Relaxed structures: P4/mmm PdHg(101) on R-3c InF3(0001)

3 cells of PdHg(101) on 2 of InF3(0001), with [10-1] along [11-20]; the film is strained by +4.7% and −3.1% in the plane and −0.1% along its normal. The learned potential PET-MAD placed the film on the substrate, for up to three pairs of terminations. DFT then relaxed up to 6 Å on each side of the interface, with the rest of the substrate held and the rest of the film rigid, and the same atoms of each slab alone.

The interface (48 F, 15 Hg, 16 In and 15 Pd atoms), relaxed in r2SCAN+rVV10:
94
Lattice="-2.5413 4.4017 0 -7.6241 -4.4017 0 0 0 43.2" pbc="T T F"
F -7.574 -0.059 6.87
F -2.084 1.088 6.972
F -2.796 3.577 6.976
F -6.876 -2.542 7.129
F -5.333 1.786 7.109
F -4.351 -0.766 7.286
In -8.661 -1.655 7.722
In -2.245 -0.776 7.82
In -4.901 -2.673 7.876
F -8.604 -0.086 9.223
F -5.869 -1.537 9.41
F -0.878 1.467 9.381
F -3.448 3.019 9.369
F -3.274 -0.027 9.516
F -6.116 1.396 9.488
In -5.061 -0.015 10.595
In -0.014 0.021 10.639
F -6.756 -2.97 11.842
F -4.277 -1.467 11.842
F -6.756 0.036 11.842
F -1.673 0.036 11.842
F -4.215 1.431 11.842
F -1.736 2.934 11.842
In -5.083 -2.934 13.077
In -2.541 1.467 13.077
F -5.951 -1.503 14.312
F -8.43 0 14.312
F -3.347 0 14.312
F -5.951 1.503 14.312
F -0.868 1.503 14.312
F -3.409 2.898 14.312
In -7.624 -1.467 15.547
In -2.541 -1.467 15.547
F -6.819 -2.934 16.782
F -9.297 -1.431 16.782
F -4.215 -1.431 16.782
F -6.756 -0.036 16.782
F -1.673 -0.036 16.782
F -4.277 1.467 16.782
In -5.083 0 18.017
In 0 0 18.017
F -5.888 -1.467 19.252
F -8.492 0.036 19.252
F -3.409 0.036 19.252
F -5.951 1.431 19.252
F -0.868 1.431 19.252
F -3.347 2.934 19.252
In -2.542 1.471 20.444
In -7.622 1.461 20.52
F -6.891 -2.895 21.557
F -4.022 -1.522 21.614
F -1.597 0.13 21.707
F -4.199 1.483 21.684
F -7.034 -0.064 21.819
F -1.836 2.874 21.832
In -4.885 3.031 22.883
In -7.779 -1.687 23.002
F -5.782 -1.875 23.681
F -3.498 0.013 23.965
F -5.815 1.669 24.145
F -3.419 3.088 24.297
F -7.632 -0.199 24.494
F -8.422 -2.829 24.572
In -5.383 -0.239 24.835
Hg -3.718 3.285 26.641
Hg -8.809 0.31 26.7
Hg -6.266 1.847 26.892
Pd -1.161 1.767 26.867
Pd -3.758 0.304 26.979
Pd -6.194 -1.254 27.114
Pd -0.194 0.089 29.138
Hg -7.863 -1.384 29.226
Pd -2.679 -1.361 29.213
Hg -2.724 1.599 29.17
Pd -5.265 -2.92 29.257
Hg -5.262 0.105 29.28
Hg -6.835 -3.068 31.549
Hg -4.294 -1.601 31.549
Pd -6.835 -0.134 31.549
Hg -1.753 -0.134 31.549
Pd -4.294 1.334 31.549
Pd -1.753 2.801 31.549
Pd -5.863 -1.818 33.885
Hg -8.383 -0.39 33.872
Pd -3.322 -0.351 33.885
Hg -5.842 1.077 33.872
Pd -0.78 1.116 33.885
Hg -3.301 2.544 33.872
Pd -7.426 0.884 36.123
Pd -4.885 2.351 36.123
Pd -2.344 3.818 36.123
Hg -7.395 -2.105 36.374
Hg -4.854 -0.637 36.374
Hg -2.312 0.83 36.374

The strained slab of P4/mmm PdHg(101) alone (15 Hg and 15 Pd atoms), relaxed in r2SCAN+rVV10:
30
Lattice="-2.5413 4.4017 0 -7.6241 -4.4017 0 0 0 23.04" pbc="T T F"
Hg -8.745 0.253 6.73
Hg -6.202 1.718 6.729
Hg -3.663 3.188 6.729
Pd -6.179 -1.255 6.984
Pd -3.64 0.213 6.984
Pd -1.1 1.684 6.983
Pd -5.221 -2.915 9.189
Hg -7.782 -1.414 9.208
Pd -2.679 -1.448 9.189
Pd -0.138 0.021 9.189
Hg -5.24 0.053 9.209
Hg -2.699 1.521 9.208
Hg -6.793 -3.124 11.519
Hg -4.252 -1.657 11.519
Pd -6.793 -0.19 11.519
Hg -1.711 -0.19 11.519
Pd -4.252 1.278 11.519
Pd -1.711 2.745 11.519
Hg -8.341 -0.446 13.843
Hg -5.8 1.021 13.843
Hg -3.259 2.488 13.843
Pd -5.821 -1.874 13.856
Pd -3.28 -0.407 13.856
Pd -0.738 1.06 13.856
Pd -7.384 0.828 16.093
Pd -4.843 2.295 16.093
Pd -2.302 3.762 16.093
Hg -7.353 -2.161 16.344
Hg -4.812 -0.693 16.344
Hg -2.27 0.774 16.344
